Relaxed structures: Ia-3 Lu2O3(110) on Fm-3m Rb2TeCl6(110)

2 cells of Lu2O3(110) on 2 of Rb2TeCl6(110), with [001] along [001]; the film is strained by −0.9% and −0.9% in the plane and +0.9% along its normal. The learned potential PET-MAD placed the film on the substrate, for up to three pairs of terminations. DFT then relaxed up to 6 Å on each side of the interface, with the rest of the substrate held and the rest of the film rigid, and the same atoms of each slab alone.

The strained slab of Ia-3 Lu2O3(110) alone (80 Lu and 120 O atoms), relaxed in r2SCAN+rVV10:
200
Lattice="0 10.1438 0 -14.3456 0 0 0 0 30.24" pbc="T T F"
O -6.925 2.591 6.717
O -14.098 7.663 6.717
O -3.552 2.752 6.788
O -10.724 7.824 6.789
Lu -1.979 1.346 6.922
O -10.473 2.022 6.942
Lu -9.152 6.418 6.922
O -3.301 7.093 6.941
O -0.017 0.511 6.983
O -7.19 5.583 6.982
Lu -12.416 1.361 7.149
Lu -5.265 1.361 7.107
Lu -12.438 6.433 7.107
Lu -5.244 6.434 7.149
O -3.471 0.04 7.347
Lu -8.516 1.345 7.301
O -14.015 4.98 7.3
O -10.644 5.112 7.347
Lu -1.343 6.417 7.301
O -6.843 10.052 7.3
Lu -6.842 3.906 8.398
Lu -14.015 8.978 8.399
O -12.643 2.737 8.649
O -5.471 7.809 8.65
O -12.136 0.022 8.685
O -1.589 2.292 8.702
Lu -10.602 3.506 8.724
O -4.963 5.093 8.685
O -8.761 7.364 8.703
Lu -3.43 8.578 8.725
Lu -3.452 3.538 8.794
Lu -10.625 8.61 8.794
O -8.582 2.742 8.937
O -1.96 5.069 8.945
O -1.41 7.814 8.937
O -9.133 10.141 8.945
O -5.335 2.335 8.973
O -12.508 7.407 8.974
Lu -0.099 3.892 9.053
Lu -7.271 8.964 9.053
O -10.553 5.054 10.296
O -3.38 10.126 10.296
Lu -12.661 1.303 10.414
O -7.2 4.931 10.375
Lu -5.488 6.375 10.414
O -0.027 10.003 10.375
O -6.873 0.329 10.564
Lu -8.825 1.327 10.641
O -14.046 5.401 10.564
Lu -1.652 6.399 10.641
Lu -1.662 1.306 10.65
O -10.774 2.307 10.694
Lu -8.835 6.378 10.65
O -3.601 7.379 10.694
Lu -5.005 1.331 10.878
O -3.295 2.772 10.869
Lu -12.178 6.403 10.878
O -10.468 7.843 10.87
O -14.269 2.626 10.959
O -7.096 7.698 10.959
Lu -10.395 3.853 12.202
Lu -3.222 8.925 12.202
O -12.316 0.342 12.299
O -1.885 4.959 12.287
O -5.143 5.413 12.299
O -9.057 10.03 12.287
O -8.505 2.631 12.36
O -1.332 7.703 12.36
O -5.572 2.634 12.547
Lu -14.206 4.175 12.45
Lu -7.036 4.2 12.453
O -12.745 7.705 12.547
Lu -7.033 9.247 12.45
Lu -14.209 9.272 12.453
O -1.758 0.351 12.603
O -12.18 4.96 12.615
O -8.931 5.423 12.603
O -5.007 10.032 12.615
Lu -3.676 3.845 12.7
Lu -10.849 8.917 12.7
Lu -9.056 1.327 14.028
O -14.154 2.629 13.956
O -10.788 2.774 14.041
Lu -1.883 6.399 14.028
O -6.981 7.7 13.956
O -3.615 7.846 14.041
O -3.292 2.307 14.201
O -10.464 7.379 14.201
Lu -12.418 1.315 14.277
Lu -5.244 1.312 14.278
Lu -12.416 6.384 14.278
Lu -5.245 6.387 14.277
O -7.2 0.32 14.358
O -0.028 5.392 14.358
Lu -1.434 1.299 14.528
O -6.873 4.925 14.514
Lu -8.607 6.371 14.528
O -14.046 9.997 14.514
O -3.513 5.069 14.598
O -10.686 10.141 14.598
O -5.48 2.737 15.941
Lu -13.986 3.851 15.854
O -12.653 7.809 15.941
Lu -6.813 8.923 15.854
O -8.733 2.279 15.954
O -12.091 5.061 16.01
O -1.56 7.35 15.954
O -4.918 10.133 16.01
Lu -10.626 3.497 16.104
Lu -3.456 3.526 16.106
Lu -10.629 8.598 16.106
Lu -3.453 8.569 16.104
O -9.16 5.068 16.198
O -1.987 10.14 16.198
O -12.52 2.283 16.257
O -1.43 2.74 16.269
O -5.347 7.354 16.257
O -8.603 7.812 16.269
Lu -7.266 3.848 16.354
Lu -0.093 8.92 16.354
O -10.566 0.005 17.609
O -3.393 5.077 17.609
Lu -5.465 1.295 17.682
O -0.018 4.923 17.698
Lu -12.637 6.367 17.682
O -7.191 9.995 17.698
O -14.051 0.313 17.853
Lu -8.829 1.313 17.932
Lu -1.658 1.316 17.932
O -6.879 5.385 17.853
Lu -8.831 6.388 17.932
Lu -1.656 6.385 17.932
O -3.613 2.317 18.012
O -10.785 7.389 18.012
Lu -12.195 1.332 18.181
O -10.467 2.773 18.165
Lu -5.023 6.404 18.181
O -3.295 7.845 18.165
O -7.095 2.622 18.253
O -14.268 7.694 18.253
Lu -3.222 3.875 19.533
Lu -10.394 8.947 19.533
O -5.128 0.333 19.607
O -9.058 4.931 19.592
O -12.301 5.405 19.607
O -1.886 10.003 19.592
O -1.33 2.632 19.676
O -8.503 7.704 19.676
Lu -14.212 4.204 19.759
Lu -7.017 4.166 19.78
Lu -14.19 9.238 19.78
Lu -7.04 9.276 19.759
O -12.74 2.631 19.866
O -5.012 4.979 19.946
O -5.567 7.703 19.866
O -12.185 10.051 19.946
O -8.923 0.387 19.965
Lu -10.863 3.826 19.998
O -1.751 5.459 19.965
Lu -3.69 8.898 19.998
O -6.939 2.598 21.308
O -3.609 2.741 21.328
O -14.111 7.67 21.308
O -10.781 7.813 21.328
Lu -1.859 1.304 21.353
Lu -9.032 6.376 21.353
O -10.485 2.305 21.579
O -3.312 7.377 21.579
O -0.031 0.273 21.679
Lu -12.472 1.306 21.748
Lu -5.233 1.276 21.657
O -7.204 5.345 21.679
Lu -12.406 6.348 21.657
Lu -5.299 6.378 21.748
O -14.051 4.859 21.838
O -6.878 9.931 21.838
Lu -8.617 1.285 22.006
O -10.667 5.048 21.955
Lu -1.444 6.357 22.006
O -3.494 10.12 21.955
Lu -6.724 3.732 23.14
Lu -13.897 8.804 23.14
O -4.928 4.93 23.204
O -12.101 10.002 23.204
O -1.55 2.243 23.251
Lu -10.604 3.499 23.31
Lu -3.458 3.454 23.337
O -8.723 7.315 23.251
Lu -10.631 8.527 23.337
Lu -3.431 8.571 23.31
O -12.587 2.825 23.441
O -5.414 7.897 23.441
Lu -0.172 3.726 23.537
O -1.896 4.965 23.537
Lu -7.345 8.797 23.537
O -9.069 10.037 23.537
O -5.255 2.198 23.587
O -8.632 2.942 23.607
O -12.428 7.27 23.587
O -1.459 8.014 23.607
